Relaxed point defects in BeSiAsP (Cc)

Each is one defect in a periodic cell, named by the atoms that it adds and removes. Nearby atoms may have rearranged, and its site needn't be the most stable one. Unless it was free, the lattice is the bulk crystal's, which may come from another functional.

Ga in place of one Be atom (As12Be11GaP12Si12, charge +1), loosely relaxed in r2SCAN:
48
Lattice="-3.6728 -7.3898 5.2068 3.6728 -7.3898 -5.2068 7.4113 -3.6949 5.2037" pbc="T T T"
As 3.664 -8.358 -3.817
Si 5.667 -8.279 -2.58
Si 1.909 -4.575 -2.583
As 5.521 -10.234 -1.297
P 1.944 -10.129 -1.296
As 1.834 -6.53 -1.301
Ga 0.016 -13.808 -0.006
Si 0.096 -10.173 -0.008
Si 7.454 -10.214 0.023
Be 3.69 -10.101 0.004
Si 3.792 -6.522 -0.003
Si 0.106 -2.844 -0.018
P 7.501 -12.066 1.297
As 3.696 -11.943 1.3
P 3.811 -8.363 1.294
As 7.382 -8.25 1.299
As 0.006 -8.242 1.296
P 0.129 -4.671 1.283
As 3.684 -4.57 1.284
P 0.126 -11.954 1.38
Be 5.545 -15.741 2.583
Be 1.895 -12.067 2.639
Be 9.208 -12.078 2.636
Si 5.655 -11.967 2.601
Be 5.549 -8.383 2.609
Si 1.97 -8.273 2.597
Be 1.865 -4.689 2.608
Si 5.645 -4.609 2.563
Si -1.724 -4.545 2.562
As -1.714 -6.534 3.81
As 5.549 -13.918 3.901
P 1.969 -13.819 3.905
As 1.869 -10.215 3.908
P -1.721 -10.118 3.907
P 5.666 -10.123 3.898
As 5.557 -6.529 3.899
P 1.993 -6.428 3.899
Be 3.717 -13.801 5.207
Si 3.825 -10.204 5.204
Be 0.032 -10.113 5.204
Be 7.408 -10.106 5.202
Si 0.169 -6.504 5.22
Be 3.728 -6.413 5.206
P 3.832 -12.055 6.495
P 0.135 -8.362 6.488
As 3.715 -8.256 6.503
Be 5.58 -12.109 7.78
P 1.882 -10.125 9.031

Ga in place of one Be atom (As12Be11GaP12Si12, charge +1), relaxed in HSE06:
48
Lattice="-3.6728 -7.3898 5.2068 3.6728 -7.3898 -5.2068 7.4113 -3.6949 5.2037" pbc="T T T"
As 3.664 -8.378 -3.802
Si 5.672 -8.279 -2.576
Si 1.904 -4.572 -2.576
As 5.516 -10.235 -1.298
P 1.947 -10.126 -1.293
As 1.831 -6.533 -1.301
Ga 0.012 -13.809 -0.008
Si 0.095 -10.171 -0.011
Si 7.448 -10.218 0.026
Be 3.691 -10.102 0.006
Si 3.792 -6.522 -0.003
Si 0.109 -2.851 -0.019
P 7.499 -12.071 1.3
As 3.695 -11.94 1.302
P 3.813 -8.366 1.296
As 0.007 -8.241 1.293
As 7.379 -8.248 1.298
P 0.131 -4.677 1.284
As 3.68 -4.567 1.282
P 0.126 -11.941 1.392
Be 5.545 -15.734 2.578
Be 1.898 -12.064 2.644
Be 9.205 -12.078 2.64
Si 5.654 -11.966 2.604
Be 5.55 -8.384 2.609
Si 1.969 -8.272 2.598
Be 1.866 -4.685 2.607
Si 5.644 -4.616 2.56
Si -1.722 -4.541 2.562
As -1.697 -6.535 3.795
As 5.546 -13.919 3.901
P 1.971 -13.816 3.909
As 1.867 -10.215 3.91
P -1.717 -10.112 3.907
P 5.668 -10.12 3.899
As 5.555 -6.536 3.9
P 1.997 -6.422 3.895
Be 3.719 -13.802 5.207
Si 3.827 -10.205 5.204
Be 0.032 -10.112 5.204
Be 7.408 -10.108 5.201
Si 0.175 -6.501 5.218
Be 3.728 -6.413 5.205
P 3.834 -12.058 6.494
P 0.135 -8.363 6.485
As 3.714 -8.253 6.501
Be 5.584 -12.109 7.775
P 1.863 -10.123 9.016

Ga in place of one Be atom (As12Be11GaP12Si12, atomic moments summing to 0.2 μB), loosely relaxed in HSE06:
48
Lattice="-3.6728 -7.3898 5.2068 3.6728 -7.3898 -5.2068 7.4113 -3.6949 5.2037" pbc="T T T"
As 3.67 -8.378 -3.812
Si 5.674 -8.291 -2.568
Si 1.905 -4.56 -2.57
As 5.51 -10.25 -1.3
P 1.951 -10.109 -1.293
As 1.83 -6.543 -1.312
Ga 0.002 -13.805 0.006
Si 0.105 -10.165 -0.002
Si 7.444 -10.219 0.028
Be 3.688 -10.098 0.008
Si 3.792 -6.531 -0.005
Si 0.117 -2.854 -0.009
P 7.503 -12.08 1.294
As 3.699 -11.939 1.292
P 3.809 -8.373 1.295
As 0.004 -8.227 1.293
As 7.383 -8.236 1.29
P 0.122 -4.683 1.286
As 3.688 -4.565 1.28
P 0.123 -11.933 1.386
Be 5.548 -15.736 2.579
Be 1.897 -12.065 2.635
Be 9.21 -12.085 2.633
Si 5.657 -11.959 2.607
Be 5.55 -8.389 2.603
Si 1.968 -8.28 2.608
Be 1.863 -4.688 2.602
Si 5.649 -4.611 2.578
Si -1.726 -4.535 2.578
As -1.717 -6.545 3.798
As 5.554 -13.923 3.899
P 1.972 -13.812 3.898
As 1.864 -10.231 3.907
P -1.715 -10.099 3.908
P 5.665 -10.111 3.897
As 5.562 -6.549 3.899
P 1.996 -6.418 3.893
Be 3.721 -13.795 5.2
Si 3.822 -10.206 5.21
Be 0.031 -10.108 5.209
Be 7.404 -10.102 5.2
Si 0.167 -6.509 5.216
Be 3.732 -6.415 5.201
P 3.831 -12.067 6.491
P 0.137 -8.369 6.488
As 3.719 -8.239 6.497
Be 5.578 -12.112 7.776
P 1.869 -10.111 9.02

Sb in place of one Si atom (As12Be12P12SbSi11, charge -1), loosely relaxed in r2SCAN:
48
Lattice="-3.6728 -7.3898 5.2068 3.6728 -7.3898 -5.2068 7.4113 -3.6949 5.2037" pbc="T T T"
As 3.654 -8.187 -3.869
Be 1.849 -8.433 -2.616
Si 5.633 -8.266 -2.593
Sb 1.845 -4.556 -2.487
As 5.504 -10.265 -1.35
P 1.975 -10.104 -1.327
As 1.837 -6.854 -1.146
Si 7.465 -10.229 -0.065
Si 0.138 -10.186 -0.021
Be 3.7 -10.101 0.005
Si 3.796 -6.577 0.036
Si 0.12 -2.721 0.042
Be -0.005 -6.445 0.05
As 7.18 -8.263 1.084
P 0.222 -12.057 1.181
P 7.524 -12.059 1.268
As 3.711 -11.947 1.303
As -0.023 -8.272 1.338
P 0.11 -4.647 1.253
As 3.688 -4.572 1.281
P 3.816 -8.394 1.354
Be 5.586 -15.749 2.633
Be 1.859 -12.053 2.593
Si 5.685 -11.965 2.583
Be 5.546 -8.398 2.619
Si 1.944 -8.278 2.616
Be 1.833 -4.715 2.576
Si -1.725 -4.554 2.602
Si 5.659 -4.576 2.575
As 5.583 -13.896 3.897
P 1.932 -13.796 3.885
As 1.859 -10.224 3.915
P 5.696 -10.13 3.903
As -1.819 -6.513 3.873
As 5.597 -6.523 3.886
P 1.965 -6.432 3.902
P -1.669 -9.743 4.103
Be 3.7 -13.766 5.142
Be 7.429 -17.49 5.167
Si 3.836 -10.2 5.198
Si 0.12 -6.521 5.215
Be 3.734 -6.417 5.183
Be 0.07 -10.04 5.284
P 3.84 -12.057 6.483
As 3.725 -8.246 6.493
P 0.174 -8.328 6.574
Be 5.56 -12.012 7.811
P 1.995 -10.129 9.089

Sb in place of one Si atom (As24Be24P24SbSi23, charge +1), relaxed in r2SCAN:
96
Lattice="-11.106 0 -5.2027 -0.0437 7.3898 -10.4115 -0.0437 -7.3898 -10.4115" pbc="T T T"
Si -9.229 -0.887 -23.425
As -5.664 0.857 -22.137
P -9.228 0.967 -22.125
Si -3.697 0.841 -20.862
Be -11.162 -2.713 -20.818
Si -11.035 0.862 -20.774
Be -7.484 0.989 -20.819
As -11.163 -4.552 -19.516
P -11.041 -0.99 -19.497
P -3.672 -0.973 -19.519
As -7.47 -0.854 -19.523
As -0.084 -0.861 -19.525
P -7.386 2.727 -19.52
Si -9.197 -4.572 -18.225
Be -9.29 -0.978 -18.218
Be -1.916 -1.033 -18.242
Si -5.517 -0.882 -18.214
Be -5.668 2.702 -18.197
Si -9.22 2.815 -18.208
As -5.608 -2.838 -16.918
P -9.167 -2.712 -16.935
P -1.804 -2.739 -16.914
As -9.317 0.859 -16.913
P -5.513 0.967 -16.91
As -5.621 4.561 -16.919
P -9.204 4.666 -16.916
As -1.938 0.681 -16.788
Be -11.128 -6.442 -15.659
Si -11.015 -2.779 -15.657
Si -3.653 -2.814 -15.614
Be -7.438 -2.702 -15.618
Si -7.361 0.885 -15.612
Be -3.802 0.977 -15.572
Si -11.046 4.572 -15.614
Si -3.7 4.604 -15.565
Be -7.46 4.677 -15.617
P -10.866 -4.679 -14.439
P -3.635 -4.661 -14.316
As -7.427 -4.547 -14.318
P -7.346 -0.966 -14.315
As -3.764 -0.873 -14.29
P -11.032 2.724 -14.315
P -3.655 2.73 -14.302
As -7.461 2.838 -14.314
As -0.074 2.839 -14.306
P -7.343 6.415 -14.319
Be -9.237 -4.676 -13.005
Be -1.891 -4.68 -13.02
Si -5.478 -4.573 -13.015
Be -5.611 -0.977 -13.011
Si -9.184 -0.874 -13.003
Si -1.792 -0.875 -13.004
Be -9.29 2.714 -13.012
Be -1.906 2.711 -13.01
Si -5.506 2.819 -13.007
Be -5.612 6.401 -13.01
P -1.79 -6.419 -11.719
As -9.29 -2.833 -11.709
As -1.893 -2.836 -11.718
P -5.5 -2.717 -11.724
As -5.594 0.864 -11.712
P -9.175 0.979 -11.709
P -1.792 0.976 -11.71
As -9.287 4.555 -11.707
As -1.899 4.553 -11.71
P -5.485 4.669 -11.709
Be -3.746 -2.668 -10.45
Si -7.334 -2.811 -10.405
Be -11.094 -2.689 -10.37
Si -11.015 0.884 -10.404
Si -3.637 0.886 -10.411
Be -7.427 0.987 -10.413
Be -0.046 0.986 -10.413
Si -7.326 4.576 -10.407
Be -3.737 4.68 -10.416
As -3.911 -4.552 -9.231
P -11.004 -0.953 -9.086
P -3.628 -0.965 -9.111
As -7.431 -0.856 -9.107
As -0.039 -0.859 -9.104
P -7.311 2.724 -9.113
As -3.738 2.84 -9.111
Sb -1.779 -4.581 -7.799
Be -9.255 -0.988 -7.804
Si -5.471 -0.872 -7.806
Be -1.886 -0.935 -7.819
Be -5.569 2.709 -7.81
Si -1.774 2.816 -7.817
As -9.24 0.858 -6.52
As -1.874 0.88 -6.498
P -5.459 0.975 -6.503
P -1.776 -2.547 -6.384
Si -7.298 0.88 -5.197
Be -3.714 0.994 -5.205
As -3.729 -0.828 -3.875
Si -1.753 -0.884 -2.596

Sb in place of one Si atom (As24Be24P24SbSi23, atomic moments summing to 0.3 μB), loosely relaxed in r2SCAN:
96
Lattice="-11.106 0 -5.2027 -0.0437 7.3898 -10.4115 -0.0437 -7.3898 -10.4115" pbc="T T T"
Si -9.23 -0.884 -23.422
As -5.665 0.852 -22.139
P -9.232 0.971 -22.124
Si -3.698 0.845 -20.859
Be -11.163 -2.718 -20.816
Si -11.043 0.852 -20.772
Be -7.485 0.985 -20.823
As -11.154 -4.56 -19.514
P -11.036 -0.996 -19.49
P -3.671 -0.974 -19.522
As -7.462 -0.86 -19.529
As -0.081 -0.865 -19.529
P -7.388 2.718 -19.515
Si -9.19 -4.573 -18.221
Be -9.28 -0.98 -18.221
Be -1.915 -1.037 -18.242
Si -5.512 -0.883 -18.213
Be -5.664 2.697 -18.2
Si -9.225 2.811 -18.205
As -5.606 -2.843 -16.92
P -9.156 -2.708 -16.94
P -1.803 -2.742 -16.917
As -9.318 0.853 -16.91
P -5.508 0.966 -16.907
As -5.614 4.553 -16.914
P -9.197 4.664 -16.914
As -1.947 0.647 -16.768
Be -11.125 -6.439 -15.66
Si -10.999 -2.785 -15.655
Si -3.649 -2.822 -15.616
Be -7.435 -2.705 -15.618
Si -7.358 0.878 -15.612
Be -3.801 0.967 -15.561
Si -11.045 4.566 -15.616
Si -3.687 4.605 -15.563
Be -7.452 4.673 -15.615
P -10.848 -4.677 -14.453
P -3.63 -4.669 -14.317
As -7.424 -4.551 -14.32
P -7.346 -0.969 -14.313
As -11.136 -0.866 -14.307
As -3.764 -0.887 -14.287
P -11.03 2.722 -14.311
P -3.657 2.728 -14.303
As -7.454 2.831 -14.311
As -0.074 2.835 -14.31
P -7.347 6.414 -14.319
Be -9.236 -4.676 -13.012
Be -1.887 -4.681 -13.02
Si -5.47 -4.576 -13.018
Be -5.61 -0.988 -13.013
Si -9.181 -0.883 -13
Si -1.789 -0.881 -13.006
Be -9.286 2.709 -13.011
Be -1.907 2.702 -13.013
Si -5.501 2.812 -13
Be -5.615 6.4 -13.011
P -1.792 -6.418 -11.718
As -9.292 -2.842 -11.702
As -1.882 -2.84 -11.712
P -5.498 -2.72 -11.726
As -5.596 0.851 -11.71
P -9.17 0.974 -11.71
P -1.788 0.969 -11.708
As -1.901 4.544 -11.71
As -9.29 4.552 -11.708
P -5.483 4.669 -11.711
Be -3.744 -2.677 -10.452
Si -7.329 -2.82 -10.401
Be -11.096 -2.682 -10.363
Si -11.013 0.88 -10.408
Si -3.635 0.881 -10.41
Be -7.425 0.983 -10.41
Be -0.043 0.983 -10.408
Si -7.325 4.57 -10.414
Be -3.737 4.674 -10.413
As -3.916 -4.555 -9.234
P -3.626 -0.97 -9.115
P -11.002 -0.949 -9.08
As -7.423 -0.863 -9.108
P -7.31 2.722 -9.112
As -3.734 2.832 -9.106
Sb -1.773 -4.583 -7.796
Be -9.249 -0.993 -7.806
Si -5.466 -0.882 -7.806
Be -1.883 -0.943 -7.823
Be -5.568 2.701 -7.809
Si -1.769 2.809 -7.813
As -9.24 0.851 -6.523
As -1.868 0.869 -6.503
P -5.453 0.966 -6.505
P -1.77 -2.525 -6.372
Si -7.296 0.877 -5.202
Be -3.707 0.987 -5.206
As -3.726 -0.832 -3.869
Si -1.752 -0.887 -2.59

Sb in place of one Si atom (As12Be12P12SbSi11, charge +1), relaxed in HSE06:
48
Lattice="-3.6728 -7.3898 5.2068 3.6728 -7.3898 -5.2068 7.4113 -3.6949 5.2037" pbc="T T T"
As 3.672 -8.219 -3.891
Be 1.846 -8.399 -2.61
Si 5.642 -8.267 -2.608
Sb 1.934 -4.575 -2.613
As 5.518 -10.228 -1.327
P 1.975 -10.114 -1.324
As 1.817 -6.677 -1.172
Si 0.126 -10.17 -0.044
Si 7.48 -10.243 -0.045
Be 3.704 -10.104 0
Si 3.83 -6.519 0.045
Si 0.061 -2.791 0.045
P 0.275 -12.062 1.176
As 7.221 -8.252 1.179
P 7.515 -12.054 1.296
As 3.718 -11.94 1.296
P 3.802 -8.377 1.315
As -0.004 -8.266 1.322
P 0.112 -4.66 1.304
As 3.689 -4.552 1.311
Be 5.565 -15.759 2.609
Be 1.908 -12.054 2.609
Si 5.669 -11.96 2.598
Be 5.516 -8.386 2.638
Si 1.959 -8.267 2.618
Be 1.853 -4.688 2.606
Si -1.738 -4.57 2.591
Si 5.658 -4.573 2.596
As 5.559 -13.914 3.892
P 1.957 -13.802 3.885
As 1.858 -10.222 3.907
P 5.666 -10.123 3.909
As -1.812 -6.513 3.891
As 5.553 -6.522 3.898
P 1.978 -6.416 3.904
P -1.724 -9.965 4.024
Be 7.432 -17.517 5.159
Be 3.711 -13.76 5.171
Si 3.818 -10.203 5.211
Si 0.138 -6.505 5.209
Be 3.722 -6.409 5.207
Be 0.059 -10.088 5.25
Be 7.368 -10.107 5.251
P 3.832 -12.055 6.503
P 0.15 -8.342 6.519
As 3.712 -8.247 6.503
Be 5.563 -12.032 7.813
P 1.997 -10.114 9.097

Sb in place of one Si atom (As12Be12P12SbSi11, atomic moments summing to 0.4 μB), loosely relaxed in HSE06:
48
Lattice="-3.6728 -7.3898 5.2068 3.6728 -7.3898 -5.2068 7.4113 -3.6949 5.2037" pbc="T T T"
As 3.659 -8.202 -3.884
Be 1.849 -8.409 -2.613
Si 5.633 -8.265 -2.602
Sb 1.935 -4.574 -2.555
As 5.513 -10.244 -1.335
P 1.98 -10.101 -1.33
As 1.808 -6.764 -1.163
Si 0.14 -10.178 -0.038
Si 7.476 -10.231 -0.049
Be 3.703 -10.098 0.003
Si 3.803 -6.55 0.027
Si 0.091 -2.76 0.043
Be -0.031 -6.429 0.055
P 0.267 -12.061 1.158
As 7.228 -8.254 1.159
P 7.517 -12.053 1.288
As 3.712 -11.942 1.296
P 3.812 -8.381 1.336
As -0.018 -8.272 1.331
P 0.106 -4.654 1.284
As 3.684 -4.568 1.29
Be 5.576 -15.751 2.617
Be 1.884 -12.054 2.597
Si 5.673 -11.966 2.594
Be 5.536 -8.39 2.63
Si 1.95 -8.272 2.617
Be 1.843 -4.697 2.591
Si -1.73 -4.564 2.608
Si 5.649 -4.574 2.593
As 5.57 -13.909 3.9
P 1.95 -13.797 3.887
As 1.848 -10.225 3.91
P 5.681 -10.126 3.906
As -1.82 -6.519 3.878
As 5.57 -6.524 3.898
P 1.977 -6.42 3.902
P -1.709 -9.862 4.054
Be 7.432 -17.505 5.159
Be 3.707 -13.766 5.166
Si 3.822 -10.205 5.199
Si 0.129 -6.512 5.205
Be 3.727 -6.411 5.201
Be 0.053 -10.067 5.265
P 3.827 -12.054 6.499
P 0.16 -8.335 6.542
As 3.723 -8.25 6.5
Be 5.558 -12.026 7.81
P 1.998 -10.114 9.093

Sb in place of one Si atom (As12Be12P12SbSi11, charge -1), loosely relaxed in HSE06:
48
Lattice="-3.6728 -7.3898 5.2068 3.6728 -7.3898 -5.2068 7.4113 -3.6949 5.2037" pbc="T T T"
As 3.662 -8.193 -3.872
Be 1.855 -8.434 -2.619
Si 5.636 -8.267 -2.58
Sb 1.814 -4.543 -2.473
As 5.499 -10.275 -1.351
P 1.973 -10.098 -1.32
As 1.84 -6.84 -1.167
Si 7.464 -10.235 -0.068
Si 0.134 -10.186 -0.01
Be 3.701 -10.099 0.006
Si 3.802 -6.58 0.03
Be 0.002 -6.438 0.037
Si 0.138 -2.732 0.039
As 7.179 -8.264 1.082
P 0.181 -12.06 1.21
P 7.526 -12.064 1.267
As 3.702 -11.949 1.293
As -0.013 -8.258 1.334
P 0.102 -4.65 1.259
As 3.688 -4.573 1.275
P 3.816 -8.392 1.356
Be 5.588 -15.747 2.634
Be 1.849 -12.052 2.587
Si 5.682 -11.969 2.579
Be 5.548 -8.396 2.617
Si 1.948 -8.276 2.627
Be 1.832 -4.713 2.567
Si -1.73 -4.557 2.614
Si 5.662 -4.576 2.574
As 5.583 -13.899 3.899
P 1.939 -13.785 3.886
As 1.859 -10.23 3.914
P 5.699 -10.132 3.897
As -1.83 -6.521 3.879
As 5.608 -6.524 3.887
P 1.966 -6.422 3.902
P -1.652 -9.738 4.097
Be 3.702 -13.77 5.141
Be 7.419 -17.487 5.177
Si 3.839 -10.199 5.196
Si 0.117 -6.533 5.211
Be 3.739 -6.419 5.177
Be 0.075 -10.039 5.285
P 3.844 -12.059 6.481
As 3.726 -8.244 6.492
P 0.174 -8.334 6.58
Be 5.57 -12.007 7.806
P 1.994 -10.126 9.088

Te in place of one As atom (As11Be12P12Si12Te, charge -1), relaxed in r2SCAN:
48
Lattice="-3.6728 -7.3898 5.2068 3.6728 -7.3898 -5.2068 7.4113 -3.6949 5.2037" pbc="T T T"
As 3.685 -8.256 -3.914
Si 1.901 -4.517 -2.687
Si 5.642 -8.251 -2.61
As 5.548 -10.214 -1.319
P 1.95 -10.119 -1.319
Te 1.979 -6.524 -1.217
Be 0.006 -13.787 0.009
Si 0.097 -10.197 -0.026
Si 7.517 -10.203 -0.02
Be 3.713 -10.107 -0.024
Si 0.077 -2.818 0.004
Si 4.777 -6.492 0.697
P 7.477 -12.065 1.26
P 0.114 -12.032 1.282
As 3.696 -11.934 1.282
P 3.828 -8.442 1.33
As 0.002 -8.266 1.311
As 7.349 -8.246 1.255
P 0.1 -4.668 1.301
As 3.658 -4.51 1.286
Be 9.22 -12.137 2.528
Be 5.55 -15.779 2.611
Be 1.85 -12.057 2.592
Si 5.652 -11.977 2.601
Be 5.553 -8.417 2.637
Si 1.98 -8.277 2.59
Be 1.85 -4.68 2.606
Si -1.748 -4.573 2.595
Si 5.623 -4.59 2.565
P 1.99 -13.795 3.828
As 5.547 -13.924 3.896
As 1.85 -10.222 3.896
P 5.659 -10.15 3.926
P -1.759 -10.109 3.881
As -1.831 -6.52 3.905
As 5.555 -6.529 3.893
P 1.965 -6.425 3.888
Be 3.674 -13.767 5.196
Si 3.806 -10.206 5.209
Be 0.002 -10.092 5.174
Be 7.344 -10.12 5.247
Si 0.129 -6.509 5.212
Be 3.713 -6.412 5.185
P 3.829 -12.019 6.501
P 0.132 -8.37 6.485
As 3.705 -8.25 6.495
Be 5.561 -12.055 7.81
P 2.021 -10.121 9.11

Te in place of one As atom (As23Be24P24Si24Te, charge +1), relaxed in r2SCAN:
96
Lattice="-11.106 0 -5.2027 -0.0437 7.3898 -10.4115 -0.0437 -7.3898 -10.4115" pbc="T T T"
As -11.173 -0.869 -24.742
Si -9.216 -0.897 -23.424
As -5.622 0.856 -22.123
P -9.181 0.972 -22.132
Be -11.154 -2.723 -20.827
Si -3.66 0.877 -20.836
Be -7.442 0.986 -20.819
Si -10.9 0.873 -20.701
As -11.165 -4.556 -19.517
P -11.035 -1.008 -19.49
P -3.681 -0.986 -19.543
As -7.469 -0.856 -19.519
P -7.355 2.725 -19.522
As -11.157 2.861 -19.494
Be -1.917 -1.141 -18.322
Si -9.2 -4.575 -18.22
Be -9.283 -0.989 -18.202
Si -5.516 -0.894 -18.216
Be -5.62 2.718 -18.215
Si -9.184 2.825 -18.202
As -5.618 -2.846 -16.915
P -1.803 -2.757 -16.914
P -9.18 -2.723 -16.918
As -9.317 0.862 -16.914
Te -1.908 0.869 -16.92
P -5.536 0.971 -16.922
As -5.618 4.556 -16.919
P -9.186 4.673 -16.913
Be -11.144 -6.407 -15.627
Si -11.026 -2.793 -15.634
Si -3.661 -2.828 -15.622
Be -7.446 -2.71 -15.61
Si -7.37 0.88 -15.606
Be -11.147 0.988 -15.615
Si -11.034 4.56 -15.627
Si -3.672 4.588 -15.613
Be -7.445 4.68 -15.612
Be -3.906 0.983 -15.52
P -11.009 -4.652 -14.339
P -3.646 -4.669 -14.315
As -7.447 -4.554 -14.313
P -7.342 -0.971 -14.315
As -11.142 -0.853 -14.313
As -3.766 -0.883 -14.296
P -11.028 2.72 -14.314
P -3.657 2.737 -14.301
As -7.455 2.84 -14.311
P -7.331 6.416 -14.314
Be -9.276 -4.667 -13.01
Be -1.895 -4.68 -13.023
Si -5.489 -4.574 -13.01
Be -5.607 -0.985 -13.007
Si -9.182 -0.878 -13.01
Si -1.796 -0.873 -13.002
Be -9.286 2.705 -13.014
Be -1.903 2.703 -13.01
Si -5.504 2.819 -13
Be -5.59 6.402 -13.012
P -1.779 -6.417 -11.722
As -9.28 -2.834 -11.71
As -1.89 -2.837 -11.718
P -5.489 -2.718 -11.715
As -5.596 0.857 -11.71
P -9.173 0.973 -11.711
P -1.788 0.975 -11.707
As -9.28 4.546 -11.709
As -1.893 4.551 -11.717
P -5.49 4.668 -11.709
Si -7.324 -2.809 -10.405
Be -11.106 -2.701 -10.417
Be -3.739 -2.686 -10.435
Si -11.017 0.879 -10.414
Si -3.637 0.881 -10.413
Be -7.429 0.985 -10.412
Si -7.325 4.572 -10.401
Be -3.738 4.661 -10.428
As -3.764 -4.534 -9.139
P -11.004 -0.971 -9.109
P -3.625 -0.968 -9.112
As -7.428 -0.853 -9.105
P -7.312 2.719 -9.108
As -3.736 2.834 -9.108
Si -1.775 -4.407 -7.925
Be -9.26 -0.985 -7.808
Be -1.876 -0.968 -7.821
Si -5.468 -0.874 -7.806
Be -5.568 2.704 -7.809
Si -1.771 2.793 -7.817
P -1.766 -2.686 -6.491
As -9.263 0.858 -6.506
As -1.876 0.85 -6.507
P -5.461 0.974 -6.502
Si -7.306 0.878 -5.203
Be -3.712 0.987 -5.21
As -3.714 -0.849 -3.897
Si -1.744 -0.883 -2.609

Te in place of one As atom (As11Be12P12Si12Te, charge -1), loosely relaxed in HSE06:
48
Lattice="-3.6728 -7.3898 5.2068 3.6728 -7.3898 -5.2068 7.4113 -3.6949 5.2037" pbc="T T T"
As 3.681 -8.261 -3.915
Si 1.898 -4.512 -2.683
Si 5.639 -8.255 -2.605
As 5.543 -10.219 -1.319
P 1.954 -10.12 -1.326
Te 1.994 -6.506 -1.217
Be 0.003 -13.787 0.016
Si 0.098 -10.198 -0.033
Si 7.516 -10.204 -0.025
Be 3.711 -10.11 -0.025
Si 0.078 -2.822 -0.007
Si 4.773 -6.492 0.7
P 7.484 -12.061 1.265
P 0.114 -12.029 1.285
As 3.696 -11.936 1.281
P 3.821 -8.449 1.333
As 0.002 -8.267 1.309
As 7.341 -8.249 1.259
P 0.097 -4.67 1.297
As 3.654 -4.507 1.278
Be 9.223 -12.125 2.539
Be 5.552 -15.779 2.608
Be 1.853 -12.057 2.59
Si 5.655 -11.979 2.604
Be 5.547 -8.421 2.638
Si 1.976 -8.275 2.603
Be 1.85 -4.676 2.6
Si -1.749 -4.584 2.599
Si 5.619 -4.587 2.566
P 1.992 -13.792 3.83
P 5.698 -17.505 3.905
As 5.542 -13.929 3.893
As 1.852 -10.229 3.899
P -1.752 -10.101 3.881
P 5.668 -10.15 3.926
As -1.836 -6.529 3.914
As 5.547 -6.531 3.885
P 1.974 -6.413 3.888
Be 3.674 -13.773 5.198
Si 3.812 -10.209 5.208
Be 0.006 -10.087 5.175
Be 7.355 -10.123 5.241
Si 0.134 -6.512 5.207
Be 3.717 -6.405 5.189
P 3.823 -12.027 6.501
P 0.129 -8.367 6.489
As 3.704 -8.247 6.491
Be 5.56 -12.052 7.805

Se in place of one As atom (As11Be12P12SeSi12, charge -1), loosely relaxed in r2SCAN:
48
Lattice="-3.6728 -7.3898 5.2068 3.6728 -7.3898 -5.2068 7.4113 -3.6949 5.2037" pbc="T T T"
As 3.678 -8.247 -3.9
Si 5.642 -8.254 -2.616
Si 1.89 -4.582 -2.638
As 5.542 -10.216 -1.323
P 1.949 -10.107 -1.308
Se 1.871 -6.47 -1.31
Be -0.001 -13.79 0.01
Si 0.094 -10.209 -0.009
Si 7.503 -10.203 -0.013
Be 3.711 -10.113 -0.019
Si 0.079 -2.803 0.007
Si 4.758 -6.5 0.684
P 0.104 -12.051 1.306
P 7.493 -12.053 1.282
As 3.691 -11.942 1.285
P 3.822 -8.445 1.324
As 7.359 -8.26 1.279
As 0.017 -8.248 1.285
P 0.109 -4.664 1.283
As 3.65 -4.519 1.283
Be 5.55 -15.783 2.615
Be 1.85 -12.063 2.598
Si 5.651 -11.979 2.597
Be 9.217 -12.037 2.602
Be 5.545 -8.418 2.631
Si 1.984 -8.278 2.585
Be 1.847 -4.681 2.606
Si -1.74 -4.57 2.587
Si 5.623 -4.591 2.555
P 1.983 -13.806 3.828
As 5.548 -13.925 3.9
As 1.864 -10.221 3.897
P 5.671 -10.154 3.917
P -1.745 -10.133 3.888
As -1.835 -6.52 3.904
As 5.556 -6.527 3.891
P 1.97 -6.426 3.891
Be 3.672 -13.78 5.204
Si 3.823 -10.203 5.216
Be 0.015 -10.099 5.181
Be 7.425 -10.114 5.172
Si 0.127 -6.51 5.207
Be 3.723 -6.403 5.196
P 3.833 -12.026 6.494
P 0.137 -8.37 6.483
As 3.708 -8.246 6.498
Be 5.573 -12.062 7.796
P 2.007 -10.127 9.113

Se in place of one As atom (As11Be12P12SeSi12, atomic moments summing to 0.3 μB), loosely relaxed in r2SCAN:
48
Lattice="-3.6728 -7.3898 5.2068 3.6728 -7.3898 -5.2068 7.4113 -3.6949 5.2037" pbc="T T T"
As 3.687 -8.24 -3.9
Si 1.923 -4.426 -2.685
Be 1.852 -8.428 -2.602
Si 5.65 -8.28 -2.607
As 5.543 -10.229 -1.305
P 1.966 -10.116 -1.294
Se 1.917 -6.515 -1.296
Be 0.014 -13.794 0.007
Si 0.111 -10.205 0.009
Si 7.502 -10.211 0.004
Be 3.707 -10.116 0.009
Be 0.006 -6.423 0.029
Si 0.116 -2.809 0.015
Si 3.891 -6.549 0.08
P 7.527 -12.056 1.302
P 0.125 -12.049 1.298
As 3.701 -11.954 1.31
P 3.83 -8.394 1.33
As 0.018 -8.249 1.309
As 7.375 -8.239 1.273
P 0.131 -4.667 1.298
As 3.697 -4.564 1.301
Be 5.567 -15.768 2.614
Be 1.863 -12.067 2.618
Si 5.674 -11.975 2.596
Be -1.826 -8.366 2.609
Be 5.578 -8.383 2.632
Si 1.974 -8.27 2.616
Be 1.866 -4.691 2.619
Si -1.724 -4.573 2.608
Si 5.674 -4.579 2.6
As 5.571 -13.918 3.898
P 1.976 -13.815 3.894
As 1.88 -10.223 3.908
P -1.71 -10.082 3.916
P 5.693 -10.135 3.904
As -1.817 -6.525 3.904
As 5.574 -6.525 3.904
P 1.983 -6.426 3.914
Be 3.735 -13.788 5.198
Si 3.839 -10.202 5.219
Be 0.039 -10.103 5.214
Si 0.136 -6.517 5.219
Be 3.741 -6.408 5.213
P 3.847 -12.058 6.5
P 0.153 -8.368 6.508
As 3.729 -8.246 6.509
P 2.004 -10.122 9.11
